Relaxed point defects in Bi2TeO6 (P212121)

Each is one defect in a periodic cell, named by the atoms that it adds and removes. Nearby atoms may have rearranged, and its site needn't be the most stable one. Unless it was free, the lattice is the bulk crystal's, which may come from another functional.

O in place of one Te atom (Bi16O49Te7, charge -4), loosely relaxed in r2SCAN:
72
Lattice="8.9925 -5.6784 0 8.9925 5.6784 0 0 0 10.6604" pbc="T T T"
O 11.159 2.805 0.139
O 5.481 3.361 0.373
O 5.518 -2.428 0.538
O 8.151 3.272 0.826
Bi 12.937 1.415 0.925
O 8.192 -2.636 1.017
Bi 3.572 1.674 1.237
Te 15.694 -1.307 1.431
Te 6.805 -1.415 1.522
Bi 10.044 4.509 1.659
O 10.626 -4.628 1.763
Bi 10.173 -1.602 1.91
O 8.225 -0.299 2.175
O 17.099 -0.295 2.247
O 14.318 -0.158 2.197
O 11.303 0.598 2.216
O 5.51 -0.313 2.461
O 12.365 -2.418 2.671
O 12.492 2.786 2.926
O 6.414 3.264 2.979
O 6.573 -2.512 3.158
O 9.685 2.693 3.221
Bi 8.297 -4.126 3.737
Bi 7.838 1.41 3.677
Te 11.187 1.672 3.827
O 9.541 -2.294 3.863
Bi 13.591 -1.465 4.139
Bi 5.018 -1.477 4.332
O 1.027 -0.102 4.531
O 9.842 0.493 4.508
O 2.043 0.931 4.613
O 3.39 0.376 4.729
O 12.532 0.615 4.675
O 15.928 0.227 5.161
O 6.683 -0.016 5.271
O 11.24 2.824 5.4
O 11.811 -2.197 5.598
O 8.295 -3.384 5.933
Bi 9.799 -1.492 5.932
O 7.996 2.192 5.857
O 5.32 2.359 6.023
O 5.507 -3.138 6.142
Bi 9.526 4.042 6.383
Te 15.862 1.293 6.721
Te 6.663 1.201 6.803
Bi 3.319 1.676 6.76
Bi 12.491 1.389 6.918
O 14.347 0.233 7.32
O 5.154 0.289 7.537
O 2.171 -0.775 7.577
O 11.111 -0.312 7.647
O 17.1 0.103 7.716
O 7.901 0.078 7.793
O 10.118 -2.713 8.191
O 9.979 2.746 8.306
O 6.946 -3.435 8.42
O 12.783 -2.502 8.427
O 6.881 2.327 8.365
O 12.75 2.827 8.686
Bi 14.644 -1.414 8.989
Te 11.261 -1.493 9.143
Bi 5.554 -1.42 9.057
Te 11.246 3.93 9.24
Bi 8.544 -4.406 9.642
Bi 8.496 1.192 9.638
O 3.614 -0.576 9.9
O 12.677 -0.344 9.859
O 9.888 5.013 10.042
O 9.92 -0.545 10.104
O 11.29 -2.724 10.634
O 6.81 -0.239 10.611
O 15.829 -0.027 10.56

O in place of one Te atom (Bi16O49Te7, charge -6), loosely relaxed in r2SCAN:
72
Lattice="8.9925 -5.6784 0 8.9925 5.6784 0 0 0 10.6604" pbc="T T T"
O 11.125 2.822 0.232
O 5.517 3.223 0.445
O 5.543 -2.439 0.511
O 8.239 -2.611 0.923
Bi 12.938 1.467 0.928
O 8.195 3.278 0.932
Te 15.659 -1.296 1.414
Te 6.859 -1.412 1.453
Bi 9.949 4.507 1.695
Bi 10.234 -1.635 1.82
O 8.275 -0.238 2.028
Bi 3.524 1.469 2.104
O 10.395 -4.353 2.211
O 17.042 -0.231 2.22
O 14.298 -0.146 2.241
O 11.335 0.614 2.227
O 5.595 -0.252 2.357
O 12.401 -2.221 2.775
O 12.561 2.787 2.894
O 6.431 3.319 3.02
O 6.644 -2.417 3.098
O 9.777 2.731 3.182
Bi 7.909 1.445 3.579
Bi 8.492 -4.069 3.777
O 9.485 -2.141 3.836
Te 11.266 1.698 3.823
Bi 13.737 -1.319 4.205
O 3.908 0.764 4.179
Bi 5.117 -1.233 4.297
O 1.226 -0.584 4.411
O 9.875 0.551 4.486
O 12.574 0.627 4.696
O 6.85 0.024 5.134
O 10.064 -4.978 5.167
O 15.918 0.248 5.237
O 11.278 2.78 5.425
O 11.743 -2.215 5.541
O 8.025 2.247 5.794
O 8.076 -3.151 5.92
Bi 9.743 -1.431 5.918
O 5.381 2.401 5.981
Bi 3.325 1.541 6.246
O 5.39 -3.148 6.274
Bi 9.554 4.142 6.312
Te 6.711 1.213 6.725
Te 15.834 1.346 6.766
Bi 12.493 1.369 6.986
O 5.237 0.131 7.241
O 14.368 0.237 7.44
O 2.261 -0.885 7.572
O 11.107 -0.441 7.669
O 8.013 0.104 7.673
O 17.194 0.262 7.686
O 9.908 -2.764 8.21
O 6.825 2.224 8.347
O 12.644 -2.67 8.368
O 9.979 2.694 8.39
O 6.942 -3.376 8.483
O 12.726 2.7 8.818
Bi 5.501 -1.453 9.007
Bi 14.495 -1.546 9.049
Te 11.209 -1.651 9.155
Te 11.226 3.892 9.282
Bi 8.704 -4.226 9.543
Bi 8.528 1.142 9.585
O 3.617 -0.639 9.914
O 12.628 -0.519 9.916
O 9.912 5.053 10.042
O 9.908 -0.557 10.068
O 6.831 -0.305 10.491
O 15.711 -0.125 10.545
O 11.104 -2.863 10.612

O in place of one Te atom (Bi16O49Te7, charge +1, atomic moments summing to 0.9 μB), loosely relaxed in r2SCAN:
72
Lattice="8.9925 -5.6784 0 8.9925 5.6784 0 0 0 10.6604" pbc="T T T"
O 11.122 -2.849 0.218
O 11.091 2.982 0.215
O 5.436 3.18 0.362
O 5.721 -2.497 0.516
O 8.077 3.132 0.769
Bi 13.138 1.304 1
O 8.41 -2.59 1.102
Bi 3.653 1.518 1.141
Te 15.566 -1.391 1.44
Bi 9.813 4.246 1.385
Te 6.922 -1.376 1.481
Bi 10.218 -1.494 1.87
O 1.972 0.172 1.873
O 8.373 -0.246 2.138
O 14.255 -0.185 2.232
O 11.322 0.428 2.23
O 17.089 -0.464 2.266
O 5.646 -0.266 2.389
O 12.157 -2.44 2.557
O 12.67 2.547 2.901
O 9.862 2.8 3.013
O 6.247 3.184 2.956
O 6.679 -2.467 3.147
Bi 7.793 1.463 3.638
Bi 8.244 -4.062 3.696
O 9.619 -2.182 3.74
Te 11.246 1.651 3.811
Bi 13.381 -1.573 4.243
O 2.255 0.881 4.194
Bi 5.116 -1.478 4.312
O 9.785 0.64 4.49
O 3.444 0.5 4.741
O 12.428 0.491 4.775
O 1.17 0.509 4.983
O 6.655 0.11 5.135
O 15.925 0.378 5.078
O 11.299 2.861 5.324
O 11.712 -2.25 5.688
O 8.149 -3.14 5.772
O 7.926 2.297 5.821
Bi 9.753 -1.38 5.934
O 5.385 -3.091 6.102
O 5.235 2.45 6.14
Bi 9.57 4.035 6.405
Te 6.841 -4.274 6.663
Te 6.626 1.247 6.754
Bi 3.286 1.637 6.925
Bi 12.483 1.417 6.97
O 14.372 0.32 7.342
O 5.136 0.239 7.4
O 2.202 -0.696 7.565
O 17.178 0.29 7.588
O 7.897 0.072 7.652
O 10.955 -0.365 7.873
O 6.95 -3.276 8.323
O 9.981 2.851 8.279
O 9.979 -2.748 8.411
O 6.856 2.258 8.407
O 12.663 -2.682 8.658
O 12.715 2.866 8.772
Bi 5.568 -1.402 9.037
Bi 14.592 -1.448 9.005
Te 11.259 4.046 9.226
Te 11.223 -1.564 9.316
Bi 8.584 -4.238 9.47
Bi 8.472 1.178 9.505
O 3.615 -0.449 9.899
O 12.688 -0.488 9.966
O 9.82 5.082 9.997
O 10.035 -0.593 10.498
O 6.942 -0.263 10.54
O 15.666 -0.17 10.603

O in place of one Te atom (Bi16O49Te7, charge +3, atomic moments summing to 0.9 μB), loosely relaxed in r2SCAN:
72
Lattice="8.9925 -5.6784 0 8.9925 5.6784 0 0 0 10.6604" pbc="T T T"
O 11.202 -2.844 0.199
O 11.207 3.13 0.211
O 5.563 3.34 0.342
O 5.663 -2.478 0.494
O 8.405 -2.621 0.788
O 8.199 3.508 0.824
Bi 12.918 1.532 0.947
Bi 4.04 1.921 1.069
Te 7.008 -1.497 1.443
Te 15.686 -1.116 1.356
Bi 10.018 4.358 1.698
Bi 10.307 -1.585 1.83
O 17.025 0.162 2.004
O 14.26 -0.039 2.155
O 8.483 -0.495 2.267
O 11.317 0.358 2.265
O 12.356 -2.245 2.495
O 5.842 -0.4 2.459
O 3.1 0.293 2.826
O 12.524 2.557 2.88
O 6.479 3.5 2.93
O 9.729 2.516 2.981
O 6.784 -2.719 3.072
O 9.798 -2.971 3.329
Bi 7.856 1.321 3.673
Bi 8.195 -4.273 3.779
Te 11.138 1.556 3.851
Bi 13.759 -1.198 4.039
O 2.809 0.878 3.986
Bi 5.14 -1.61 4.257
O 0.414 -0.101 4.491
O 9.731 0.466 4.565
O 12.408 0.526 4.821
O 15.558 0.411 4.889
O 3.568 0.285 5.004
O 6.684 0.028 5.248
O 11.2 2.836 5.292
O 8 -3.296 5.757
O 7.889 2.344 5.799
O 11.208 -2.917 5.907
O 5.255 -3.095 6.124
O 5.217 2.433 6.205
Bi 9.394 4.282 6.285
Bi 9.565 -1.577 6.409
Te 15.629 1.322 6.635
Te 6.655 1.24 6.761
Bi 3.387 1.475 6.949
Bi 12.3 1.555 6.943
O 14.159 0.242 7.228
O 5.085 0.205 7.418
O 16.899 0.081 7.452
O 2.143 -0.191 7.598
O 7.937 0.065 7.704
O 10.967 -0.446 7.775
O 6.825 -3.402 8.29
O 10.022 3.244 8.33
O 6.814 2.186 8.448
O 9.773 -2.611 8.48
O 12.574 -2.837 8.618
O 12.694 3.148 8.603
Bi 14.569 -1.404 8.842
Bi 5.569 -1.405 9.056
Te 11.198 -1.582 9.29
Te 2.288 -1.377 9.297
Bi 8.406 -4.316 9.622
Bi 8.432 1.177 9.602
O 12.71 -0.567 9.831
O 3.752 -0.312 9.918
O 1.039 -0.28 10.219
O 15.622 -0.047 10.393
O 10.108 -0.55 10.488
O 6.992 -0.198 10.637

O in place of one Te atom (Bi16O49Te7, charge -1, atomic moments summing to 0.9 μB), loosely relaxed in r2SCAN:
72
Lattice="8.9925 -5.6784 0 8.9925 5.6784 0 0 0 10.6604" pbc="T T T"
O 11.341 -2.841 0.029
O 11.079 2.949 0.29
O 5.576 3.467 0.407
O 5.56 -2.51 0.542
O 8.286 -2.671 0.841
O 8.147 3.532 0.943
Bi 12.936 1.474 0.965
Bi 4.087 1.946 1.041
Te 6.891 -1.514 1.464
Te 15.68 -1.044 1.504
Bi 10.021 4.312 1.696
Bi 10.213 -1.621 1.847
O 8.302 -0.458 2.227
O 14.261 0.012 2.225
O 17.071 0.168 2.208
O 11.35 0.477 2.266
O 5.651 -0.438 2.452
O 2.648 0.602 2.46
O 12.548 -2.393 2.578
O 12.501 2.695 2.905
O 9.686 2.54 3.045
O 6.503 3.531 3.047
O 6.696 -2.705 3.144
Bi 7.793 1.336 3.641
O 9.556 -2.793 3.677
O 2.642 0.965 3.772
Te 11.167 1.599 3.825
Bi 8.197 -4.284 3.98
Bi 13.582 -1.423 4.211
Bi 5.12 -1.574 4.285
O 3.797 0.619 4.424
O 9.77 0.418 4.486
O 0.485 -0.092 4.693
O 12.442 0.596 4.804
O 15.602 0.449 5.062
O 6.688 -0.014 5.219
O 11.124 2.852 5.304
O 11.729 -2.263 5.546
O 7.948 2.213 5.743
O 8.056 -3.279 5.943
Bi 9.797 -1.485 6.045
O 5.3 2.411 6.039
O 5.311 -3.032 6.279
Bi 9.394 4.152 6.337
Te 6.667 1.219 6.755
Te 15.659 1.386 6.788
Bi 3.338 1.666 6.758
Bi 12.293 1.507 6.989
O 14.171 0.27 7.304
O 5.163 0.284 7.461
O 2.107 -0.768 7.595
O 11.054 -0.396 7.64
O 16.9 0.128 7.621
O 7.988 0.107 7.693
O 10.091 -2.751 8.21
O 6.889 2.304 8.344
O 12.781 -2.612 8.44
O 6.831 -3.4 8.482
O 9.972 2.724 8.457
O 12.674 2.829 8.84
Bi 14.646 -1.352 8.919
Bi 5.468 -1.393 9.085
Te 11.272 -1.57 9.165
Te 11.184 4.008 9.292
Bi 8.538 1.174 9.536
Bi 8.477 -4.338 9.645
O 12.697 -0.454 9.814
O 3.585 -0.506 9.923
O 0.891 -0.548 10.134
O 9.982 -0.615 10.177
O 15.739 0.06 10.545
O 6.844 -0.285 10.62

O in place of one Te atom (Bi16O49Te7, charge -3, atomic moments summing to 0.9 μB), loosely relaxed in r2SCAN:
72
Lattice="8.9925 -5.6784 0 8.9925 5.6784 0 0 0 10.6604" pbc="T T T"
O 11.296 -2.89 0.057
O 11.123 2.813 0.215
O 5.578 3.364 0.362
O 5.493 -2.421 0.555
O 8.168 3.283 0.849
O 8.194 -2.634 0.965
Bi 12.978 1.435 0.974
Bi 4.037 1.918 1.082
Te 15.747 -1.189 1.421
Te 6.819 -1.414 1.497
Bi 10.014 4.234 1.606
Bi 10.162 -1.583 1.926
O 17.186 -0.146 2.086
O 8.276 -0.329 2.162
O 14.38 -0.063 2.204
O 11.352 0.493 2.257
O 5.586 -0.231 2.422
O 2.413 0.746 2.437
O 12.549 -2.337 2.564
O 12.503 2.697 2.877
O 6.501 3.394 2.978
O 9.678 2.55 3.069
O 6.569 -2.459 3.153
Bi 7.765 1.383 3.628
O 2.519 1.128 3.755
Te 11.187 1.62 3.822
Bi 8.261 -4.292 3.948
O 9.588 -2.432 3.861
Bi 13.635 -1.402 4.185
Bi 5.064 -1.435 4.301
O 3.74 0.835 4.304
O 9.799 0.445 4.49
O 12.486 0.595 4.754
O 0.685 -0.013 4.851
O 6.643 -0.007 5.223
O 15.673 0.291 5.269
O 11.149 2.862 5.289
O 11.799 -2.197 5.581
O 7.937 2.188 5.754
Bi 9.769 -1.493 5.852
O 8.08 -3.275 5.976
O 5.298 2.426 6.061
O 5.333 -3.032 6.224
Bi 9.399 4.198 6.325
Bi 3.308 1.704 6.74
Te 6.657 1.224 6.777
Te 15.683 1.406 6.802
Bi 12.277 1.452 7.001
O 5.135 0.307 7.472
O 14.176 0.39 7.492
O 2.139 -0.836 7.569
O 11.116 -0.434 7.7
O 7.933 0.086 7.71
O 16.955 0.187 7.725
O 10.082 -2.852 8.278
O 6.906 2.315 8.351
O 10.054 2.602 8.417
O 6.887 -3.34 8.498
O 12.75 -2.673 8.477
O 12.732 2.781 8.785
Bi 14.614 -1.376 8.916
Bi 5.493 -1.39 9.074
Te 11.238 -1.617 9.196
Te 11.213 3.913 9.251
Bi 8.536 -4.336 9.597
Bi 8.553 1.16 9.556
O 3.565 -0.571 9.908
O 12.677 -0.537 9.917
O 9.919 -0.653 10.15
O 9.865 5.006 10.056
O 15.756 -0.061 10.486
O 6.803 -0.241 10.597

O in place of one Te atom (Bi16O49Te7, charge -5, atomic moments summing to 0.8 μB), loosely relaxed in r2SCAN:
72
Lattice="8.9925 -5.6784 0 8.9925 5.6784 0 0 0 10.6604" pbc="T T T"
O 11.095 2.802 0.206
O 5.541 -2.421 0.527
O 5.54 3.228 0.454
O 8.207 3.28 0.904
O 8.22 -2.64 0.966
Bi 12.944 1.458 0.961
Te 15.673 -1.283 1.424
Te 6.858 -1.398 1.462
Bi 9.949 4.439 1.614
Bi 10.272 -1.728 1.816
O 8.281 -0.238 2.022
O 10.394 -4.182 2.215
O 17.076 -0.236 2.215
O 11.333 0.601 2.229
Bi 3.521 1.457 2.151
O 14.327 -0.114 2.261
O 5.615 -0.248 2.394
O 12.45 -2.214 2.76
O 12.54 2.789 2.875
O 6.46 3.336 3.027
O 6.625 -2.424 3.111
O 9.756 2.731 3.164
Bi 7.905 1.417 3.581
Bi 8.303 -3.942 3.67
O 9.439 -2.111 3.83
Te 11.25 1.699 3.811
Bi 13.763 -1.28 4.199
O 3.863 0.734 4.213
Bi 5.069 -1.184 4.348
O 1.253 -0.538 4.462
O 9.864 0.558 4.494
O 12.568 0.646 4.688
O 9.981 -5.041 5.084
O 6.823 0.017 5.163
O 15.87 0.293 5.19
O 11.266 2.803 5.405
O 11.725 -2.207 5.513
O 8.026 2.21 5.823
O 8.096 -3.179 5.868
Bi 9.733 -1.429 5.899
O 5.383 2.403 6.011
O 5.407 -3.123 6.287
Bi 3.357 1.641 6.382
Bi 9.538 3.986 6.452
Te 6.85 -4.326 6.749
Te 6.71 1.199 6.765
Bi 12.512 1.356 6.972
O 5.212 0.152 7.284
O 14.382 0.255 7.449
O 2.263 -0.89 7.57
O 11.137 -0.441 7.657
O 7.987 0.073 7.707
O 17.202 0.252 7.654
O 9.954 -2.796 8.161
O 12.677 -2.675 8.33
O 9.98 2.705 8.348
O 6.843 2.235 8.363
O 6.992 -3.359 8.457
O 12.726 2.69 8.812
Bi 5.514 -1.47 9.011
Te 11.224 -1.653 9.133
Bi 14.532 -1.533 9.073
Te 11.254 3.891 9.273
Bi 8.749 -4.203 9.504
Bi 8.516 1.085 9.63
O 3.63 -0.65 9.92
O 12.631 -0.543 9.911
O 9.887 -0.606 10.036
O 9.91 5.024 10.016
O 6.836 -0.301 10.492
O 11.121 -2.89 10.561
O 15.711 -0.121 10.556

Bi in place of one O atom (Bi17O47Te8, charge +1), loosely relaxed in r2SCAN:
72
Lattice="8.9925 -5.6784 0 8.9925 5.6784 0 0 0 10.6604" pbc="T T T"
O 11.075 2.842 0.109
O 6.518 -0.085 0.151
O 5.348 -2.397 0.6
Bi 2.847 0.997 0.61
O 14.351 -1.872 0.682
O 8.043 -2.446 0.849
O 8.009 3.458 0.872
Bi 12.98 1.462 1.044
Te 15.755 -0.835 1.476
Te 6.628 -1.386 1.584
Bi 9.918 -1.409 1.644
Bi 9.954 4.172 1.551
Bi 5.442 1.828 1.725
O 17.344 0.156 1.867
O 8.081 -0.308 2.299
O 11.307 0.531 2.262
O 14.518 0.315 2.387
O 5.235 -0.381 2.547
O 12.524 2.696 2.931
O 13.008 -2.928 3.22
O 6.561 -2.399 3.206
O 9.734 2.669 3.192
O 6.721 3.855 3.152
O 9.801 -2.898 3.353
Bi 7.966 -4.202 3.767
Bi 7.939 1.415 3.821
Te 2.391 1.507 3.873
Te 11.232 1.594 3.852
Bi 5 -1.424 4.546
Bi 14.043 -1.325 4.54
O 9.804 0.477 4.534
O 0.881 0.347 4.622
O 12.481 0.516 4.809
O 3.575 0.387 4.961
O 6.751 0.027 5.257
O 15.84 0.054 5.317
O 11.352 -2.991 5.422
O 11.252 2.838 5.354
O 8.004 -3.33 5.928
O 7.945 2.322 5.898
Bi 9.521 4.252 6.06
O 5.325 -3.289 6.195
Bi 9.6 -1.663 6.179
O 5.264 2.376 6.209
Te 6.691 1.218 6.819
Te 15.72 1.24 6.824
Bi 3.381 1.298 7.021
Bi 12.363 1.376 6.96
O 11.185 -0.654 7.412
O 5.255 0.085 7.431
O 14.224 0.141 7.408
O 2.096 -0.84 7.459
O 8.049 0.114 7.705
O 17.034 0.144 7.737
O 9.951 -2.754 8.133
O 9.973 2.615 8.255
O 6.813 -3.414 8.468
O 6.793 2.207 8.464
O 12.693 -2.715 8.635
O 12.731 2.936 8.688
Bi 14.494 -1.419 9.047
Te 11.189 -1.589 9.094
Bi 5.578 -1.467 9.123
Te 11.127 3.887 9.13
Bi 8.581 1.304 9.5
Bi 8.428 -4.381 9.637
O 3.489 -0.441 9.717
O 12.552 -0.417 9.755
O 9.79 4.959 9.932
O 9.86 -0.55 9.963
O 15.654 0.18 10.488
O 10.949 -2.8 10.633

Bi in place of one O atom (Bi17O47Te8, charge +3), loosely relaxed in r2SCAN:
72
Lattice="8.9925 -5.6784 0 8.9925 5.6784 0 0 0 10.6604" pbc="T T T"
O 11.117 2.879 0.129
O 11.093 -2.841 0.233
O 5.324 -2.183 0.484
Bi 3.991 1.028 0.582
O 5.508 3.308 0.68
O 7.937 -2.351 0.822
Bi 12.908 1.836 0.91
O 8.221 3.167 1.054
Te 6.579 -1.13 1.432
Te 15.9 -1.248 1.5
Bi 9.686 -1.373 1.641
Bi 12.757 -1.396 1.679
Bi 10.149 4.347 1.756
O 8.028 0.049 1.914
O 17.271 -0.035 2.03
O 2.47 0.586 2.004
O 14.432 -0.055 2.07
O 11.452 0.582 2.202
O 5.21 -0.044 2.271
O 12.499 2.797 2.926
O 6.58 -2.043 3.099
O 6.614 3.612 3.237
O 9.64 -2.769 3.37
O 9.825 2.742 3.387
Bi 7.976 -4.119 3.703
Bi 7.954 1.539 3.704
Te 11.344 -3.961 3.805
Te 11.287 1.573 3.88
O 0.931 0.525 4.268
Bi 4.977 -1.186 4.414
O 9.86 0.412 4.424
O 12.602 0.493 4.756
O 3.52 0.505 4.875
Bi 14.294 -1.288 4.966
O 6.682 0.149 5.213
O 16.039 -0.037 5.275
O 11.354 2.7 5.493
O 11.253 -2.878 5.569
O 7.973 2.343 5.915
O 8.117 -3.413 5.965
O 5.432 -3.378 6.241
O 5.301 2.496 6.293
Bi 9.579 4.017 6.288
Bi 9.637 -1.655 6.351
Te 15.848 1.149 6.84
Te 6.697 1.243 6.819
Bi 12.485 1.326 6.939
Bi 3.288 1.34 7.016
O 14.359 -0.144 7.152
O 5.22 0.171 7.417
O 2.204 -0.756 7.523
O 11.287 -0.718 7.702
O 17.161 0.028 7.745
O 7.958 0.125 7.761
O 9.951 -2.873 8.293
O 9.886 2.853 8.258
O 6.815 2.274 8.482
O 6.745 -3.705 8.559
O 12.703 2.865 8.697
O 12.69 -2.83 8.818
Bi 5.629 -1.551 8.889
Bi 14.583 -1.593 9.006
Te 11.184 3.96 9.176
Te 11.155 -1.744 9.302
Bi 8.496 -4.558 9.712
Bi 8.415 1.213 9.68
O 3.644 -0.525 9.754
O 9.79 -0.639 10.035
O 0.996 -0.587 10.109
O 12.527 -0.616 10.278
O 15.911 -0.321 10.456
O 6.507 -0.013 10.471

Bi in place of one O atom (Bi17O47Te8, charge +5), loosely relaxed in r2SCAN:
72
Lattice="8.9925 -5.6784 0 8.9925 5.6784 0 0 0 10.6604" pbc="T T T"
O 11.057 2.913 0.156
O 11.045 -2.707 0.32
O 5.393 -2.323 0.457
Bi 4.336 1.033 0.549
O 5.539 3.241 0.593
O 7.949 -2.34 0.861
Bi 12.892 1.757 0.855
O 8.313 3.231 1.07
Te 15.891 -1.211 1.408
Te 6.534 -1.203 1.465
Bi 12.764 -1.482 1.667
Bi 9.664 -1.285 1.657
Bi 10.118 4.335 1.705
O 14.451 0.007 1.859
O 17.257 0.024 1.901
O 7.892 0.038 1.989
O 11.451 0.559 2.188
O 5.064 -0.218 2.266
O 3.235 1.891 2.605
O 12.584 2.743 2.941
O 6.536 3.673 3.126
O 6.539 -2.104 3.152
O 9.878 2.749 3.234
O 9.736 -2.932 3.351
Bi 7.856 -4.122 3.581
Bi 7.942 1.586 3.688
Te 11.302 1.571 3.843
Te 11.134 -4.06 4.067
O 0.815 0.305 4.194
Bi 4.936 -1.303 4.444
O 9.825 0.473 4.405
O 12.573 0.451 4.756
O 3.393 0.488 4.943
Bi 14.264 -1.27 4.953
O 16.002 0.035 5.161
O 6.665 0.194 5.178
O 11.35 2.711 5.44
O 11.309 -2.828 5.492
O 8.121 -3.357 5.861
O 7.918 2.432 5.895
O 5.418 -3.315 6.163
Bi 9.573 4.049 6.269
Bi 9.562 -1.54 6.436
O 5.253 2.509 6.351
Te 15.856 1.2 6.746
Te 6.694 1.265 6.787
Bi 12.487 1.346 6.905
O 14.374 -0.097 7.063
Bi 3.345 1.323 7.131
O 5.237 0.164 7.421
O 2.243 -0.796 7.511
O 17.195 0.083 7.627
O 11.304 -0.719 7.711
O 8.05 0.177 7.688
O 9.89 -2.783 8.322
O 9.891 2.848 8.28
O 6.732 -3.698 8.476
O 6.813 2.254 8.474
O 12.7 2.83 8.745
O 12.64 -2.9 8.924
Bi 5.609 -1.598 8.91
Bi 14.538 -1.592 8.917
Te 11.21 3.984 9.192
Te 11.148 -1.704 9.345
Bi 8.483 -4.561 9.634
Bi 8.563 1.366 9.564
O 3.679 -0.529 9.758
O 1.006 -0.545 10.069
O 9.823 -0.53 10.094
O 12.569 -0.621 10.237
O 15.965 -0.445 10.296
O 6.315 0.039 10.579

Bi in place of one O atom (Bi17O47Te8, charge -1), relaxed in r2SCAN:
72
Lattice="8.9925 -5.6784 0 8.9925 5.6784 0 0 0 10.6604" pbc="T T T"
O 10.894 -2.865 0.01
O 11.198 2.771 0.009
O 5.28 -2.271 0.573
O 7.989 -2.419 0.799
O 14.497 -2.027 0.836
Bi 3.993 1.061 0.938
O 8.133 3.347 0.972
Bi 12.97 1.535 1.057
Te 6.635 -1.238 1.447
Te 15.915 -0.947 1.531
Bi 9.902 -1.41 1.585
Bi 10.146 4.22 1.57
O 17.479 0.125 1.883
O 8.053 -0.104 2.051
O 2.389 0.429 2.193
O 11.154 0.791 2.164
O 14.717 0.34 2.295
O 5.289 -0.145 2.402
Bi 12.852 -2.148 2.457
O 12.561 2.74 2.993
O 6.569 -2.201 3.107
O 6.977 3.94 3.328
O 9.615 -2.903 3.392
O 9.774 2.882 3.468
Bi 7.91 1.577 3.631
Bi 7.839 -4.161 3.673
Te 11.214 1.621 3.89
Te 11.205 -4.133 3.954
Bi 4.992 -1.299 4.435
O 0.799 0.389 4.497
O 9.742 0.522 4.453
O 12.475 0.439 4.707
Bi 14.344 -1.375 4.861
O 3.419 0.322 4.95
O 6.761 0.103 5.129
O 16.088 0.041 5.386
O 11.345 2.744 5.485
O 11.186 -3.05 5.663
O 7.862 2.402 5.812
O 8.036 -3.282 5.911
O 5.218 2.298 6.148
Bi 9.533 4.163 6.056
O 5.425 -3.408 6.182
Bi 9.576 -1.644 6.27
Te 6.704 1.199 6.736
Te 15.887 1.221 6.887
Bi 12.503 1.257 6.905
Bi 3.347 1.227 7.095
O 5.303 0.01 7.307
O 2.095 -0.824 7.418
O 14.432 0.041 7.471
O 11.193 -0.688 7.553
O 8.079 0.147 7.639
O 17.273 0.164 7.733
O 9.864 -2.749 8.214
O 9.87 2.737 8.23
O 6.758 2.19 8.383
O 6.918 -3.495 8.531
O 12.707 2.822 8.518
O 12.671 -2.766 8.674
Bi 5.542 -1.535 9.004
Te 11.187 3.877 9.084
Te 11.168 -1.666 9.201
Bi 14.497 -1.475 9.193
Bi 8.507 1.305 9.521
O 3.58 -0.561 9.566
Bi 8.612 -4.42 9.714
O 12.572 -0.521 9.92
O 9.869 -0.506 10.009
O 9.955 4.997 10.014
O 15.841 -0.012 10.474
O 6.537 -0.073 10.558

Bi in place of one O atom (Bi17O47Te8, charge -3), loosely relaxed in r2SCAN:
72
Lattice="8.9925 -5.6784 0 8.9925 5.6784 0 0 0 10.6604" pbc="T T T"
O 6.69 -0.011 0.074
O 11.351 2.687 0.087
O 7.589 3.285 0.579
O 5.504 -2.255 0.672
O 14.012 -1.657 0.677
O 8.184 -2.442 0.852
Bi 2.299 0.562 0.946
Bi 13.152 1.48 0.94
Te 15.657 -0.993 1.436
Bi 5.004 1.805 1.529
Bi 10.177 -1.398 1.572
Te 6.866 -1.257 1.567
Bi 9.802 3.672 1.71
O 17.338 -0.257 1.982
O 8.33 -0.148 2.126
O 11.67 0.344 2.112
O 5.579 -0.185 2.605
O 14.65 0.227 2.551
O 12.922 2.624 2.927
O 6.474 3.529 3.004
O 12.844 -2.894 3.17
O 6.769 -2.258 3.223
O 9.722 -2.716 3.607
Bi 7.976 -4.265 3.713
Te 11.345 1.601 3.729
Te 11.283 -4.098 3.899
Bi 7.968 1.473 3.926
O 9.154 3.39 3.918
Bi 5.017 -1.482 4.42
Bi 14.034 -1.264 4.418
O 9.765 0.373 4.599
O 0.839 0.483 4.746
O 12.469 0.477 4.772
O 3.516 0.428 4.901
O 15.842 0.067 5.24
O 11.413 -2.89 5.449
O 6.751 -0.007 5.37
O 11.45 2.899 5.423
O 7.95 -3.33 5.823
Bi 9.572 -1.577 5.887
Bi 9.594 4.105 5.924
O 7.955 2.251 6.026
O 5.31 -3.296 6.119
O 5.251 2.317 6.169
Te 15.71 1.263 6.774
Te 6.626 1.196 6.887
Bi 3.308 1.312 7.032
Bi 12.293 1.392 6.986
O 14.254 0.123 7.316
O 10.945 -0.592 7.356
O 5.155 0.108 7.515
O 2.153 -0.817 7.568
O 17.001 0.168 7.707
O 7.892 0.076 7.856
O 9.958 -2.826 8.223
O 10.155 2.465 8.261
O 6.829 -3.383 8.427
O 12.702 -2.523 8.377
O 6.709 2.246 8.498
O 12.851 2.935 8.595
Te 11.15 -1.53 9.029
Bi 14.455 -1.335 9.044
Bi 5.605 -1.441 9.148
Te 11.205 3.813 9.157
O 12.513 -0.204 9.464
Bi 8.517 -4.409 9.566
Bi 8.488 1.328 9.59
O 3.454 -0.543 9.897
O 9.845 -0.49 10.011
O 9.724 4.663 9.976
O 11.308 -2.533 10.621
O 15.655 0.252 10.594
